Relaxed crystal structures

URu2Rh (P4/mmm), relaxed in r2SCAN:
{"group": "P4/mmm", "cell": {"a": 4.008, "c": 3.898}, "sites": [["U", "1a", 0, 0, 0], ["Ru", "2e", 0, 0.5, 0.5], ["Rh", "1c", 0.5, 0.5, 0]]}

ThUAs2 (R-3m), relaxed in r2SCAN:
{"group": "R-3m", "cell": {"a": 4.177, "c": 20.998}, "sites": [["U", "3a", 0, 0, 0], ["Th", "3b", 0, 0, 0.5], ["As", "6c", 0, 0, 0.2516]]}

YUAs2 (R-3m), relaxed in r2SCAN:
{"group": "R-3m", "cell": {"a": 4.102, "c": 20.641}, "sites": [["U", "3a", 0, 0, 0], ["Y", "3b", 0, 0, 0.5], ["As", "6c", 0, 0, 0.249]]}

CaUAs2 (R-3m), relaxed in r2SCAN:
{"group": "R-3m", "cell": {"a": 4.2, "c": 20.603}, "sites": [["U", "3a", 0, 0, 0], ["Ca", "3b", 0, 0, 0.5], ["As", "6c", 0, 0, 0.2555]]}

URhGe2 (Immm), relaxed in r2SCAN:
{"group": "Immm", "cell": {"a": 4.298, "b": 16.153, "c": 8.848}, "sites": [["U", "4i", 0, 0, 0.2563], ["U", "4h", 0, 0.2077, 0.5], ["Rh", "8l", 0.5, 0.1447, 0.2477], ["Ge", "4h", 0.5, 0.076, 0], ["Ge", "4g", 0.5, 0.0754, 0.5], ["Ge", "8l", 0.5, 0.3011, 0.3432]]}

LuUAs2 (R-3m), relaxed in r2SCAN:
{"group": "R-3m", "cell": {"a": 4.05, "c": 20.361}, "sites": [["U", "3a", 0, 0, 0], ["Lu", "3b", 0, 0, 0.5], ["As", "6c", 0, 0, 0.2466]]}

YUAs2 (Fd-3m), relaxed in r2SCAN:
{"group": "Fd-3m", "origin": 2, "cell": {"a": 11.72}, "sites": [["U", "16c", 0, 0, 0], ["Y", "16d", 0.5, 0.5, 0.5], ["As", "32e", 0.251, 0.251, 0.251]]}

YUAs2 (R-3m), relaxed in PBE:
{"group": "R-3m", "cell": {"a": 4.064, "c": 20.471}, "sites": [["U", "3a", 0, 0, 0], ["Y", "3b", 0, 0, 0.5], ["As", "6c", 0, 0, 0.2505]]}
